Relaxed surfaces of FeNb3Se6 (P6322)

Miller indices refer to the conventional cell with roughly a = 6.1 Å, c = 12.8 Å. A slab's termination, or an adsorbate's site, needn't be the most stable one. Unless it was free, the lattice is the bulk crystal's, which may come from another functional.

A (0001) slab (4 Fe, 12 Nb and 24 Se atoms), relaxed in r2SCAN:
40
Lattice="6.0574 0 0 0 10.4764 0 0 0 27.6256" pbc="T T F"
Fe 3.058 8.729 7.866
Se 1.009 1.765 8.942
Se 1.009 5.225 8.943
Se 4.079 6.896 8.941
Se 0.901 8.729 8.899
Se 4.08 0.077 8.95
Se 4.031 3.485 8.97
Nb 0.052 0.018 10.618
Nb 2.975 1.777 10.623
Nb 0.009 3.497 10.617
Nb 2.983 5.208 10.618
Nb 0.04 6.964 10.619
Nb 3.011 8.727 10.602
Se 4.02 6.973 12.238
Se 4.061 10.467 12.233
Se 0.972 1.761 12.3
Se 4.045 3.506 12.278
Se 1.01 5.218 12.299
Se 1.031 8.757 12.269
Fe 3.049 1.745 13.808
Fe 6.038 6.983 13.818
Se 2.057 6.999 15.327
Se 5.041 8.745 15.349
Se 2.019 10.456 15.328
Se 5.066 1.735 15.389
Se 1.998 3.519 15.357
Se 5.025 5.229 15.394
Nb 2.989 1.726 17.008
Nb 0.018 3.488 17.024
Nb 2.977 5.256 17.009
Nb 0.054 7.015 17.004
Nb 3.02 8.735 17.01
Nb 0.046 10.446 17.009
Se 5.007 1.659 18.686
Se 2.128 3.491 18.727
Se 5.006 5.315 18.677
Se 2.02 7.003 18.684
Se 5.055 8.723 18.657
Se 2.02 10.464 18.683
Fe 6.029 3.49 19.76

A (0001) slab (4 Fe, 12 Nb and 24 Se atoms), relaxed in r2SCAN with the first 20 atoms held:
40
Lattice="6.0574 0 0 0 10.4764 0 0 0 26.0746" pbc="T T F"
Nb 6.053 0 10.601
Nb 3.014 1.748 10.604
Nb 6.043 3.49 10.599
Nb 3.024 5.238 10.601
Nb 6.043 6.986 10.604
Nb 3.014 8.728 10.599
Se 0.971 1.749 12.261
Se 4.038 3.506 12.262
Se 1.012 5.223 12.256
Se 4 6.987 12.261
Se 1.009 8.744 12.262
Se 4.041 10.461 12.256
Fe 3.029 1.736 13.813
Fe 0 6.974 13.813
Se 5.086 1.749 15.365
Se 2.019 3.506 15.364
Se 5.045 5.223 15.37
Se 2.058 6.987 15.365
Se 5.048 8.744 15.364
Se 2.016 10.461 15.37
Fe 6.034 3.495 7.873
Fe 3.005 8.733 7.873
Se 4.081 0.07 8.912
Se 1.053 1.675 8.906
Se 3.899 3.491 8.895
Se 1.052 5.308 8.912
Se 4.081 6.913 8.906
Se 0.87 8.729 8.895
Nb 3.054 1.75 17.027
Nb 0.001 3.497 17.033
Nb 3.033 5.226 17.033
Nb 0.025 6.988 17.027
Nb 3.03 8.735 17.033
Nb 0.004 10.465 17.033
Se 2.032 0.006 18.679
Se 5.064 1.743 18.686
Se 2.024 3.484 18.68
Se 5.061 5.244 18.679
Se 2.035 6.981 18.686
Se 5.053 8.722 18.68
